Relaxed crystal structures

NbNi (R-3m), relaxed in r2SCAN:
{"group": "R-3m", "cell": {"a": 4.876, "c": 53.11}, "sites": [["Nb", "3a", 0, 0, 0], ["Nb", "6c", 0, 0, 0.0842], ["Nb", "6c", 0, 0, 0.1725], ["Nb", "6c", 0, 0, 0.2246], ["Nb", "6c", 0, 0, 0.2737], ["Nb", "6c", 0, 0, 0.327], ["Nb", "6c", 0, 0, 0.4182], ["Ni", "3b", 0, 0, 0.5], ["Ni", "18h", 0.1641, 0.8359, 0.6269], ["Ni", "18h", 0.1669, 0.8331, 0.1293]]}

ScNbB3 (Cmcm), relaxed in r2SCAN:
{"group": "Cmcm", "cell": {"a": 3.423, "b": 19.66, "c": 3.126}, "sites": [["Sc", "4c", 0, 0.07, 0.25], ["Nb", "4c", 0, 0.7965, 0.25], ["B", "4c", 0, 0.3844, 0.25], ["B", "4c", 0, 0.4773, 0.25], ["B", "4c", 0, 0.6651, 0.25]]}

W2B3 (Cmcm), relaxed in r2SCAN:
{"group": "Cmcm", "cell": {"a": 3.208, "b": 19.048, "c": 3.07}, "sites": [["W", "4c", 0, 0.0708, 0.25], ["W", "4c", 0, 0.7997, 0.25], ["B", "4c", 0, 0.3837, 0.25], ["B", "4c", 0, 0.4771, 0.25], ["B", "4c", 0, 0.6705, 0.25]]}

Nb4W5 (I4/mmm), relaxed in r2SCAN:
{"group": "I4/mmm", "cell": {"a": 9.678, "c": 3.205}, "sites": [["Nb", "8i", 0.3279, 0, 0], ["W", "2a", 0, 0, 0], ["W", "8h", 0.334, 0.334, 0]]}

Sc2AlB6 (P6/mmm), relaxed in r2SCAN:
{"group": "P6/mmm", "cell": {"a": 3.087, "c": 10.305}, "sites": [["Sc", "2e", 0, 0, 0.3289], ["Al", "1a", 0, 0, 0], ["B", "2d", "1/3", "2/3", 0.5], ["B", "4h", "1/3", "2/3", 0.1546]]}
